Crystal record: Ti2Pt12ZnGa (I4/mmm)

This crystal was derived from TiPt6Ga (P4/mmm; itself a constructed crystal) by replacing 50% of the Ga by Zn in an ordered pattern.

Method
The geometry is from r2SCAN (VASP, 450 eV cutoff) under symmetry constraints. Values from the machine-learned potential SevenNet-l3i5 follow a separate relaxation.

Computing times, on virtual CPUs of a shared Intel Xeon server
Method | k-points | One run
r2SCAN (VASP) | 6×6×6 | not given
r2SCAN (GPAW) | 6×6×6 | 16 min on 8 CPUs
MS-B86bl (VASP) | 6×6×6 | not given
SevenNet-l3i5 | n/a | under 1 s on 1 CPU
One run is the wall time to compute the 16-atom cell from scratch, at fixed geometry with those k-points, plus any analysis of its bands, orbitals and charges, which differs between methods.

The density of states is a broadened average over interpolated bands, and can be 20% or more from the value at the Fermi level itself.

Structure
{"space_group": "I4/mmm (No. 139)", "abc_angstrom": [5.543, 5.543, 15.595], "angles": [90, 90, 90], "sites": [["Ti", "4e", 0, 0, 0.2498], ["Zn", "2a", 0, 0, 0], ["Ga", "2b", 0, 0, 0.5], ["Pt", "4d", 0, 0.5, 0.25], ["Pt", "4c", 0, 0.5, 0], ["Pt", "16m", 0.2499, 0.2499, 0.1268]]}

Properties
Property | r2SCAN | SevenNet-l3i5
Formation energy (eV/atom) | −0.719 | −0.678
Volume per atom (Å³) | 14.97 | 15.35
Bulk modulus (GPa) | n/a | 215
Density of states within 0.4 eV of E_F (states/eV per atom) | 0.53 | n/a

It has no band gap in r2SCAN, and the states at the Fermi level are mainly Pt d.

Stability
At 0 K, SevenNet-l3i5 finds no imaginary vibration in a supercell of 64 atoms.